Relaxed surfaces of CaSi2O5 (P21/c)

Miller indices refer to the conventional cell with roughly a = 5.0 Å, b = 7.9 Å, c = 10.1 Å, beta = 90.4°. A slab's termination, or an adsorbate's site, needn't be the most stable one. Unless it was free, the lattice is the bulk crystal's, which may come from another functional.

A (10-2) slab (12 Ca, 60 O and 24 Si atoms), relaxed in r2SCAN+rVV10:
96
Lattice="7.6748 0 0 0 14.0616 0 0 0 25.197" pbc="T T F"
O 0.438 6.605 7.552
O 3.4 13.636 7.552
Ca 7.04 4.782 7.894
O 5.073 6.763 7.901
Ca 4.472 11.813 7.894
O 6.439 13.794 7.901
O 6.903 2.559 8.1
O 4.609 9.59 8.1
O 2.124 1.977 8.185
O 1.714 9.008 8.185
Si 3.144 0.829 8.46
Si 0.694 7.86 8.46
Si 6.171 1.273 8.566
Si 5.341 8.303 8.566
O 4.629 1.456 8.973
O 6.883 8.487 8.973
O 2.965 5.627 9.31
Si 4.428 6.213 9.313
O 0.873 12.658 9.31
Si 7.084 13.244 9.313
O 0.59 4.602 9.753
O 3.247 11.633 9.753
O 5.454 5.091 9.889
O 6.058 12.122 9.889
O 6.909 0.673 10.036
Ca 1.059 2.415 10.01
O 4.604 7.704 10.036
Ca 2.778 9.446 10.01
O 2.705 0.259 10.067
O 1.132 7.289 10.067
Si 1.59 5.731 10.206
Si 2.247 12.762 10.206
O 3.06 3.053 11.153
O 0.777 10.083 11.153
Ca 4.452 1.208 11.431
Ca 7.061 8.239 11.431
O 6.428 3.272 11.534
Si 5.941 4.862 11.456
O 5.084 10.303 11.534
Si 5.571 11.892 11.456
O 2.082 5.491 11.782
O 1.756 12.522 11.782
O 6.919 6.001 11.924
O 4.593 13.032 11.924
Si 3.102 4.259 12.163
Si 0.735 11.29 12.163
O 4.579 4.909 12.403
O 6.933 11.94 12.403
O 0.741 2.122 12.794
O 3.096 9.152 12.794
Si 6.94 2.772 13.034
Si 4.572 9.803 13.034
O 3.082 1.029 13.273
O 0.756 8.06 13.273
O 5.919 1.54 13.415
O 5.593 8.571 13.415
Si 2.103 2.169 13.741
O 2.59 3.759 13.663
Si 1.734 9.2 13.741
O 1.247 10.79 13.663
Ca 0.614 5.823 13.766
Ca 3.223 12.854 13.766
O 6.898 3.978 14.044
O 4.615 11.009 14.044
Si 5.428 1.3 14.991
Si 6.085 8.331 14.991
O 6.542 6.772 15.13
O 4.97 13.803 15.13
Ca 4.896 4.616 15.187
O 3.071 6.358 15.161
Ca 6.616 11.647 15.187
O 0.766 13.388 15.161
O 1.617 1.939 15.308
O 2.221 8.97 15.308
O 4.428 2.429 15.444
O 7.085 9.46 15.444
Si 0.59 0.818 15.884
O 6.802 1.404 15.887
Si 3.247 7.849 15.884
O 4.71 8.435 15.887
O 0.791 5.575 16.224
O 3.046 12.606 16.224
Si 2.334 5.758 16.631
Si 1.504 12.789 16.631
Si 6.981 6.201 16.737
Si 4.531 13.232 16.737
O 5.961 5.054 17.012
O 5.551 12.085 17.012
O 3.066 4.472 17.097
O 0.771 11.503 17.097
O 1.236 0.268 17.296
Ca 3.202 2.249 17.303
O 2.602 7.299 17.296
Ca 0.635 9.28 17.303
O 4.275 0.426 17.645
O 7.237 7.457 17.645

A (11-1) slab (12 Ca, 60 O and 24 Si atoms), relaxed in r2SCAN+rVV10 with the first 34 atoms held:
96
Lattice="9.1535 0 0 -2.638 10.8439 0 0 0 27.6673" pbc="T T F"
O 6.071 2.444 11.583
O 1.362 3.818 12.206
Si 3.888 9.526 12.312
O 5.385 10.237 12.254
O 5.533 0.018 12.4
O 0.56 1.289 12.544
Si 1.886 5.281 12.75
O 1.133 8.55 12.69
Ca 0.369 10.709 12.781
O 3.481 5.145 13.07
O 5.774 7.059 13.051
Si 0.431 2.834 13.154
Si 8.895 0.13 13.421
O 8.133 3.397 13.355
Ca 7.628 5.618 13.602
O 3.734 1.934 13.785
O 3.799 8.747 13.767
O 0.98 5.893 13.882
O -1.723 9.924 13.9
Ca 6.24 2.209 14.065
Si 4.973 7.698 14.246
O 5.735 4.43 14.312
Si 4.283 4.993 14.513
O 8.094 0.768 14.616
O 1.233 2.682 14.597
Si 2.828 2.546 14.917
Ca 1.707 7.962 14.887
O 0.943 10.121 14.978
O 4.154 6.539 15.123
O -0.818 7.81 15.267
O 5.845 8.434 15.414
Si -1.812 9.145 15.356
O 3.352 4.009 15.461
O 7.797 5.383 16.085
O 5.334 4.937 7.437
O 4.095 2.459 8.231
O 4.049 7.35 8.307
Si 5.017 6.152 8.517
Si 4.999 3.751 8.551
O -1.612 9.407 8.728
O 0.837 10.618 8.701
Ca 2.967 9.145 9.048
Si 3.27 1.345 9.166
O 1.768 1.836 9.248
O 6.389 3.272 9.176
O -0.381 5.444 9.245
O 4.256 4.902 9.536
O 6.281 6.593 9.516
Si -0.283 9.596 9.531
Ca 1.097 3.918 9.753
O 6.44 0.279 9.917
O 0.867 8.384 9.95
Ca 0.037 0.395 10.05
Si -1.46 6.037 10.204
O -0.603 2.666 10.492
O 4.014 1.342 10.647
Si 7.116 3.301 10.638
O -0.678 10.286 10.928
Si 5.555 0.993 11.02
O 3.703 8.517 11.111
O 7.028 4.853 11.208
Ca 4.508 6.435 11.305
O 1.823 6.266 11.398
O -0.777 6.991 11.397
Si 0.774 7.627 11.433
Si 3.94 0.2 16.235
O 5.491 0.836 16.271
O 2.891 1.561 16.269
Ca 0.207 1.392 16.363
O 6.839 2.974 16.459
Si -0.841 6.834 16.647
O -1.627 10.154 16.557
O 2.755 8.385 16.74
Si 6.752 4.526 17.029
O 0.7 6.485 17.02
O 5.318 5.161 17.175
Si 6.174 1.791 17.463
Ca 4.677 7.432 17.617
O 1.209 10.287 17.717
O -1.726 7.548 17.75
Ca 3.618 3.909 17.914
O 0.458 2.926 18.131
Si 2.359 9.075 18.136
O 7.587 1.234 18.152
O 5.096 2.383 18.422
O 2.946 5.992 18.42
O 7.479 4.555 18.492
Si 1.444 6.482 18.502
Ca -0.891 9.526 18.619
O 3.688 9.264 18.939
O 1.239 8.053 18.967
Si -0.284 4.076 19.116
Si -0.302 1.675 19.15
O 0.666 0.478 19.36
O 0.619 5.369 19.437
O -0.62 2.89 20.23

A (100) slab (12 Ca, 60 O and 24 Si atoms), relaxed in r2SCAN+rVV10:
96
Lattice="7.6748 0 0 0 10.0568 0 0 0 29.9863" pbc="T T F"
Ca 0.973 3.282 7.909
Ca 2.864 8.31 7.909
O 3.014 3.253 8.589
O 0.824 8.282 8.589
O 3.092 0.207 8.664
O 0.746 5.235 8.664
O 6.62 3.004 9.124
O 4.892 8.033 9.124
O 6.028 0.388 9.248
O 0.788 1.337 9.217
O 5.485 5.416 9.248
O 3.049 6.366 9.217
Si 2.165 0.639 9.855
Si 6.962 1.554 9.876
Si 1.672 5.668 9.855
Si 4.55 6.582 9.876
Si 3.198 3.265 10.149
Si 0.639 8.293 10.149
Si 6.034 4.176 10.155
Si 5.478 9.205 10.155
O 4.685 3.435 10.784
O 2.202 4.42 10.809
O 6.827 8.463 10.784
O 1.635 9.449 10.809
O 2.694 1.846 10.866
O 1.143 6.874 10.866
O 7.038 4.611 11.287
O 4.475 9.639 11.287
O 6.924 1.689 11.444
O 4.588 6.717 11.444
Ca 4.655 1.518 12.496
Ca 0.809 3.217 12.5
Ca 6.857 6.547 12.496
Ca 3.028 8.246 12.5
O 3.115 3.047 13.555
O 0.722 8.075 13.555
O 3.182 0.135 13.691
O 0.656 5.163 13.691
O 6.533 2.907 14.12
O 4.979 7.936 14.12
O 0.809 1.257 14.192
O 3.029 6.286 14.192
O 6 0.348 14.25
O 5.512 5.377 14.25
Si 2.179 0.565 14.82
Si 1.659 5.594 14.82
Si 7.013 1.493 14.863
Si 4.499 6.521 14.863
Si 3.176 3.169 15.124
Si 0.662 8.197 15.124
Si 6.016 4.096 15.167
Si 5.496 9.125 15.167
O 2.163 4.314 15.736
O 1.675 9.342 15.736
O 4.646 3.405 15.795
O 6.866 8.433 15.795
O 2.696 1.754 15.867
O 1.142 6.783 15.867
O 7.019 4.527 16.295
O 4.493 9.555 16.295
O 6.953 1.615 16.431
O 4.559 6.643 16.431
Ca 4.647 1.445 17.486
Ca 0.818 3.144 17.49
Ca 6.866 6.473 17.486
Ca 3.019 8.172 17.49
O 3.086 2.973 18.542
O 0.751 8.002 18.542
O 3.2 0.051 18.7
O 0.637 5.08 18.7
O 6.532 2.816 19.12
O 4.981 7.845 19.12
O 6.04 0.242 19.177
O 0.848 1.227 19.202
O 5.472 5.27 19.177
O 2.989 6.256 19.202
Si 2.197 0.486 19.831
Si 7.036 1.397 19.837
Si 1.641 5.514 19.831
Si 4.476 6.426 19.837
Si 3.125 3.108 20.11
Si 6.003 4.023 20.132
Si 0.713 8.137 20.11
Si 5.51 9.051 20.132
O 2.19 4.274 20.739
O 1.647 9.303 20.739
O 4.626 3.325 20.769
O 6.887 8.353 20.769
O 2.783 1.658 20.862
O 1.054 6.686 20.862
O 6.929 4.455 21.322
O 4.583 9.484 21.322
O 6.851 1.409 21.397
O 4.661 6.437 21.397
Ca 4.81 1.38 22.077
Ca 6.702 6.408 22.077

A (10-1) slab (12 Ca, 60 O and 24 Si atoms), relaxed in r2SCAN+rVV10:
96
Lattice="7.6748 0 0 0 11.1602 0 0 0 29.2635" pbc="T T F"
O 0.685 7.651 7.725
O 3.038 8.833 7.718
Ca 0.971 5.543 7.777
O 5.496 7.937 8.148
O 3.025 5.656 8.409
Si 4.441 9.101 8.367
Si 1.597 8.577 8.622
O 6.622 5.661 9.054
O 1.212 10.033 9.136
O 4.767 10.372 9.187
Si 6.062 7.149 9.503
O 0.811 4.206 9.831
Si 3.175 6.326 9.818
Ca 2.72 0.522 9.899
O 3.019 2.724 9.908
O 2.191 7.654 9.937
O 4.656 6.829 10.318
O 7.008 8.068 10.349
O 6.062 3.346 10.379
Si 6.997 4.67 10.362
Ca 7.026 10.342 10.487
Si 2.179 3.771 10.703
O 0.642 1.059 10.851
O 2.758 5.302 11.061
O 4.991 1.106 11.354
Si 5.488 2.645 11.739
O 6.934 5.523 11.689
Ca 0.825 7.352 12.007
Si 0.617 1.872 12.2
O 1.609 3.179 12.157
O 3.024 10.839 12.162
O 0.664 9.637 12.255
O 4.449 3.529 12.523
Si 4.515 0.188 12.646
O 5.508 10.036 12.598
O 6.816 2.328 12.709
Ca 4.636 5.799 12.728
O 3.112 7.669 13.029
Si 1.662 10.53 13.073
O 1.168 0.918 13.458
O 6.543 7.783 13.588
O 4.546 0.979 14.005
Si 6.024 9.313 13.991
Ca 2.997 2.836 14.219
O 3.186 5.111 14.448
O 0.822 6.347 14.392
Si 3.183 8.472 14.384
O 2.183 9.783 14.447
O 6.02 5.533 14.817
O 7.023 10.206 14.815
Si 7.02 6.845 14.879
O 4.66 8.969 14.872
Ca 6.835 1.32 15.044
O 0.709 3.178 15.258
Si 2.187 6.003 15.272
O 2.706 7.534 15.676
O 5.006 3.239 15.805
Si 5.499 4.787 16.191
O 6.95 7.648 16.234
Ca 0.798 9.517 16.536
O 2.978 1.829 16.555
Si 0.678 3.969 16.618
O 0.611 0.627 16.741
O 1.671 5.281 16.665
O 4.501 5.679 17.009
O 5.446 0.977 17.107
Si 4.455 2.284 17.063
O 6.862 4.477 17.101
Ca 4.662 7.964 17.257
Si 1.651 1.511 17.524
O 3.097 9.794 17.574
O 1.153 3.05 17.91
O 6.596 10.014 18.202
O 4.479 3.097 18.413
Si 6.016 0.385 18.561
Ca 3.189 4.975 18.777
O 2.225 0.811 18.885
O 3.17 7.248 18.915
O 0.819 8.488 18.945
Si 3.16 10.647 18.901
O 6.029 7.662 19.326
O 6.856 1.432 19.355
Ca 6.558 3.634 19.364
Si 7.012 8.991 19.446
O 4.648 11.111 19.433
Si 2.225 8.168 19.76
O 0.93 4.945 20.076
O 5.05 5.283 20.128
O 2.784 9.655 20.209
Si 5.434 6.74 20.641
Si 0.603 6.216 20.897
O 6.862 9.66 20.855
O 1.658 7.379 21.116
O 6.876 6.484 21.545
O 4.522 7.666 21.539
Ca 4.809 9.773 21.487

A (001) slab (8 Ca, 40 O and 16 Si atoms), relaxed in r2SCAN+rVV10:
64
Lattice="4.9884 0 0 0 7.6748 0 0 0 34.5317" pbc="T T F"
O 0.784 0.745 7.368
O 1.665 5.746 7.824
Ca 4.598 6.578 7.921
Si 1.56 1.505 8.462
O 1.508 3.119 8.492
Si 2.191 4.606 8.775
O 3.781 4.57 8.943
O 3.141 1.042 8.97
O 1.031 1.057 10.071
O 1.536 4.854 10.334
Si 2.592 0.689 10.488
Ca 4.82 3.269 10.558
O 3.013 6.893 10.903
Si 2.47 5.462 11.52
O 3.105 1.732 11.639
O 3.66 4.553 11.997
O 1.023 3.167 12.543
O 1.553 5.932 12.818
Si 2.167 2.178 12.946
O 1.528 0.777 13.555
Ca 4.81 4.647 13.938
Si 2.182 6.996 13.901
O 3.747 6.95 14.061
O 3.178 2.662 14.18
O 1.425 6.576 15.329
O 0.847 3.075 15.453
Ca 4.781 0.805 15.597
Si 2.413 3.153 15.582
O 3.056 4.638 15.813
Si 2.452 6.017 16.516
O 3.025 2.159 16.745
O 3.593 6.997 16.963
O 0.953 0.677 17.569
O 1.52 5.515 17.787
Si 2.093 1.658 18.016
O 1.489 3.037 18.719
Ca 4.752 6.87 18.935
Si 2.132 4.522 18.95
O 3.698 4.6 19.078
O 3.12 1.099 19.202
O 1.367 5.013 20.352
O 0.798 0.725 20.471
Si 2.363 0.678 20.631
Ca 4.724 3.028 20.594
O 3.017 6.897 20.977
Si 2.378 5.497 21.585
O 2.993 1.743 21.714
O 3.522 4.508 21.989
O 0.885 3.122 22.535
O 1.44 5.943 22.893
Si 2.075 2.213 23.012
O 1.532 0.782 23.628
Ca 4.714 4.406 23.974
Si 1.953 6.986 24.043
O 3.009 2.821 24.198
O 3.514 6.618 24.461
O 0.764 3.105 25.588
O 1.404 6.633 25.562
Si 2.354 3.068 25.757
O 3.037 4.556 26.04
Si 2.985 6.17 26.069
Ca 4.936 1.097 26.61
O 2.88 1.928 26.707
O 3.761 6.93 27.164

A (100) slab (20 Ca, 100 O and 40 Si atoms), relaxed in r2SCAN+rVV10 with the first 64 atoms held:
160
Lattice="7.6748 0 0 0 10.0568 0 0 0 39.9621" pbc="T T F"
Si 3.174 3.17 15.125
Si 0.664 8.198 15.125
Si 6.016 4.096 15.164
Si 5.497 9.125 15.164
O 2.161 4.314 15.739
O 1.676 9.342 15.739
O 4.645 3.406 15.792
O 6.867 8.434 15.792
O 2.694 1.756 15.869
O 1.143 6.784 15.869
O 7.016 4.526 16.295
O 4.496 9.555 16.295
O 6.948 1.614 16.429
O 4.564 6.642 16.429
Ca 4.65 1.448 17.488
Ca 0.813 3.141 17.486
Ca 6.862 6.476 17.488
Ca 3.024 8.169 17.486
O 3.111 2.975 18.545
O 0.726 8.003 18.545
O 3.179 0.062 18.679
O 0.658 5.091 18.679
O 6.531 2.833 19.106
O 4.981 7.861 19.106
O 5.998 0.275 19.236
O 0.808 1.183 19.182
O 5.514 5.303 19.236
O 3.03 6.211 19.182
Si 2.178 0.492 19.81
Si 7.011 1.419 19.849
Si 1.659 5.521 19.81
Si 4.501 6.447 19.849
Si 3.174 3.096 20.113
Si 0.664 8.125 20.113
Si 6.016 4.023 20.152
Si 5.497 9.051 20.152
O 2.161 4.24 20.726
O 1.676 9.269 20.726
O 4.645 3.332 20.78
O 6.867 8.361 20.78
O 2.694 1.682 20.856
O 1.143 6.711 20.856
O 7.016 4.453 21.283
O 4.496 9.481 21.283
O 6.948 1.54 21.417
O 4.564 6.569 21.417
Ca 4.65 1.374 22.476
Ca 0.813 3.068 22.474
Ca 6.862 6.403 22.476
Ca 3.024 8.096 22.474
O 3.111 2.902 23.533
O 0.726 7.93 23.533
O 0.658 5.018 23.667
O 3.179 10.046 23.667
O 6.531 2.76 24.094
O 4.981 7.788 24.094
O 5.998 0.202 24.224
O 0.808 1.109 24.17
O 5.514 5.23 24.224
O 3.03 6.138 24.17
Si 2.178 0.419 24.798
Si 7.011 1.346 24.837
Si 1.659 5.448 24.798
Si 4.501 6.374 24.837
Ca 0.973 3.277 7.907
Ca 2.864 8.306 7.907
O 3.015 3.252 8.587
O 0.823 8.28 8.587
O 3.088 0.206 8.656
O 0.749 5.234 8.656
O 6.621 3.005 9.126
O 4.891 8.034 9.126
O 6.026 0.39 9.249
O 0.788 1.337 9.222
O 5.486 5.418 9.249
O 3.049 6.366 9.222
Si 2.167 0.636 9.85
Si 6.962 1.555 9.879
Si 1.67 5.665 9.85
Si 4.551 6.583 9.879
Si 3.198 3.263 10.146
Si 0.639 8.291 10.146
Si 6.034 4.177 10.156
Si 5.478 9.206 10.156
O 4.684 3.437 10.784
O 2.199 4.416 10.805
O 6.828 8.465 10.784
O 1.639 9.444 10.805
O 2.701 1.841 10.861
O 1.137 6.869 10.861
O 7.038 4.612 11.287
O 4.474 9.641 11.287
O 6.923 1.69 11.447
O 4.59 6.718 11.447
Ca 4.653 1.52 12.497
Ca 0.808 3.219 12.502
Ca 6.859 6.548 12.497
Ca 3.029 8.248 12.502
O 3.111 3.048 13.557
O 0.726 8.076 13.557
O 3.181 0.137 13.692
O 0.657 5.165 13.692
O 6.533 2.907 14.118
O 4.98 7.935 14.118
O 5.999 0.347 14.247
O 0.808 1.256 14.194
O 5.513 5.376 14.247
O 3.03 6.284 14.194
Si 2.179 0.566 14.822
Si 1.659 5.594 14.822
Si 7.011 1.492 14.861
Si 4.502 6.52 14.861
Si 3.173 3.024 25.101
Si 6.016 3.949 25.14
Si 0.664 8.052 25.101
Si 5.496 8.978 25.14
O 2.161 4.168 25.716
O 1.676 9.196 25.716
O 2.695 1.609 25.844
O 4.645 3.26 25.768
O 1.142 6.637 25.844
O 6.867 8.288 25.768
O 7.018 4.378 26.27
O 4.494 9.407 26.27
O 6.949 1.467 26.405
O 4.563 6.496 26.405
Ca 4.645 1.296 27.46
Ca 0.816 2.995 27.465
Ca 6.867 6.325 27.46
Ca 3.022 8.024 27.465
O 3.085 2.826 28.515
O 0.752 7.854 28.515
O 0.636 4.932 28.676
O 3.201 9.96 28.676
O 6.538 2.674 29.101
O 4.974 7.703 29.101
O 6.036 0.099 29.157
O 0.847 1.078 29.179
O 5.476 5.128 29.157
O 2.991 6.107 29.179
Si 2.196 0.338 29.806
Si 7.036 1.252 29.816
Si 1.641 5.366 29.806
Si 4.477 6.281 29.816
Si 3.124 2.961 30.083
Si 6.005 3.879 30.112
Si 0.713 7.989 30.083
Si 5.507 8.907 30.112
O 4.625 3.178 30.74
O 2.189 4.126 30.713
O 6.887 8.206 30.74
O 1.649 9.154 30.713
O 2.784 1.51 30.836
O 1.054 6.539 30.836
O 6.926 4.31 31.307
O 4.587 9.338 31.307
O 6.852 1.263 31.376
O 4.66 6.292 31.376
Ca 4.81 1.238 32.055
Ca 6.702 6.266 32.055

A (10-2) slab (20 Ca, 100 O and 40 Si atoms), relaxed in r2SCAN+rVV10 with the first 64 atoms held:
160
Lattice="7.6748 0 0 0 14.0616 0 0 0 32.3316" pbc="T T F"
O 0.808 2.191 12.798
O 3.03 9.222 12.798
Si 7.011 2.831 13.1
Si 4.501 9.861 13.1
O 3.179 1.045 13.238
O 0.658 8.075 13.238
O 5.998 1.589 13.48
O 5.514 8.62 13.48
O 2.694 3.731 13.624
O 1.143 10.762 13.624
Si 2.178 2.15 13.73
Si 1.659 9.181 13.73
Ca 0.813 5.855 13.781
Ca 3.024 12.885 13.781
O 6.948 4.029 14.12
O 4.564 11.059 14.12
O 3.111 6.489 14.645
O 0.726 13.52 14.645
Si 5.497 1.337 15.034
Ca 4.65 4.663 14.984
Si 6.016 8.368 15.034
Ca 6.862 11.694 14.984
O 6.531 6.787 15.141
O 4.981 13.818 15.141
O 1.676 1.898 15.285
O 2.161 8.928 15.285
O 4.496 2.442 15.526
O 7.016 9.473 15.526
Si 0.664 0.656 15.664
Si 3.174 7.687 15.664
O 6.867 1.296 15.966
O 4.645 8.327 15.966
O 0.808 5.678 16.365
O 3.03 12.709 16.365
Si 7.011 6.317 16.668
Si 4.501 13.348 16.668
O 3.179 4.532 16.806
O 0.658 11.562 16.806
O 5.998 5.076 17.047
O 5.514 12.107 17.047
O 1.143 0.187 17.191
O 2.694 7.218 17.191
Ca 3.024 2.311 17.348
Si 2.178 5.637 17.297
Ca 0.813 9.342 17.348
Si 1.659 12.668 17.297
O 4.564 0.485 17.687
O 6.948 7.516 17.687
O 0.726 2.945 18.212
O 3.111 9.976 18.212
Ca 6.862 1.119 18.551
Si 5.497 4.824 18.602
Ca 4.65 8.15 18.551
Si 6.016 11.855 18.602
O 4.981 3.243 18.708
O 6.531 10.274 18.708
O 1.676 5.385 18.852
O 2.161 12.415 18.852
O 4.496 5.929 19.093
O 7.016 12.96 19.093
Si 0.664 4.143 19.231
Si 3.174 11.174 19.231
O 6.867 4.783 19.534
O 4.645 11.813 19.534
O 0.468 6.598 7.544
O 3.369 13.629 7.544
Ca 7.073 4.77 7.872
O 5.094 6.757 7.892
Ca 4.439 11.801 7.872
O 6.418 13.788 7.892
O 6.886 2.555 8.088
O 4.626 9.585 8.088
O 2.091 1.966 8.188
O 1.747 8.997 8.188
Si 3.119 0.824 8.454
Si 6.151 1.269 8.548
Si 0.718 7.855 8.454
Si 5.361 8.3 8.548
O 4.608 1.454 8.948
O 6.904 8.484 8.948
O 2.998 5.627 9.304
Si 4.463 6.207 9.31
O 0.84 12.658 9.304
Si 7.049 13.238 9.31
O 0.615 4.59 9.733
O 3.222 11.621 9.733
O 5.503 5.097 9.889
O 6.009 12.128 9.889
O 6.87 0.67 10.032
Ca 1.058 2.403 10.033
O 4.642 7.701 10.032
Ca 2.779 9.433 10.033
O 2.695 0.248 10.062
O 1.142 7.278 10.062
Si 1.611 5.723 10.187
Si 2.226 12.753 10.187
O 3.113 3.038 11.099
O 0.724 10.069 11.099
Ca 4.511 1.192 11.411
Ca 7.001 8.223 11.411
Si 6.003 4.869 11.455
Si 5.51 11.899 11.455
O 6.491 3.288 11.582
O 5.022 10.319 11.582
O 2.114 5.462 11.755
O 1.724 12.493 11.755
O 6.977 5.999 11.945
O 4.535 13.03 11.945
Si 3.153 4.241 12.108
Si 0.685 11.272 12.108
O 4.62 4.904 12.375
O 6.892 11.935 12.375
O 3.055 2.07 19.957
O 0.783 9.101 19.957
Si 4.522 2.733 20.224
Si 6.99 9.764 20.224
O 0.698 0.975 20.387
O 3.14 8.006 20.387
O 5.561 1.512 20.577
O 5.951 8.543 20.577
O 1.184 3.686 20.749
O 2.653 10.717 20.749
Si 1.672 2.105 20.876
Ca 3.164 5.782 20.92
Si 2.165 9.136 20.876
Ca 0.674 12.813 20.92
O 4.561 3.935 21.233
O 6.951 10.966 21.233
Si 6.064 1.251 22.145
Si 5.449 8.282 22.145
Ca 6.617 4.571 22.298
O 0.805 6.304 22.3
O 4.98 6.726 22.269
Ca 4.895 11.602 22.298
O 3.033 13.334 22.3
O 6.533 13.757 22.269
O 2.172 1.877 22.443
O 1.666 8.908 22.443
O 7.06 2.384 22.599
O 4.453 9.414 22.599
Si 3.211 0.767 23.021
O 4.677 1.346 23.027
Si 0.626 7.798 23.021
O 6.835 8.377 23.027
O 3.067 5.52 23.384
O 0.77 12.551 23.384
Si 1.524 5.705 23.784
Si 2.314 12.735 23.784
Si 4.555 6.15 23.877
Si 6.957 13.181 23.877
O 5.584 5.008 24.144
O 5.928 12.039 24.144
O 0.789 4.419 24.244
O 3.049 11.45 24.244
O 2.581 0.217 24.44
O 1.257 7.248 24.44
Ca 0.602 2.203 24.46
Ca 3.236 9.234 24.46
O 7.207 0.375 24.787
O 4.306 7.406 24.787
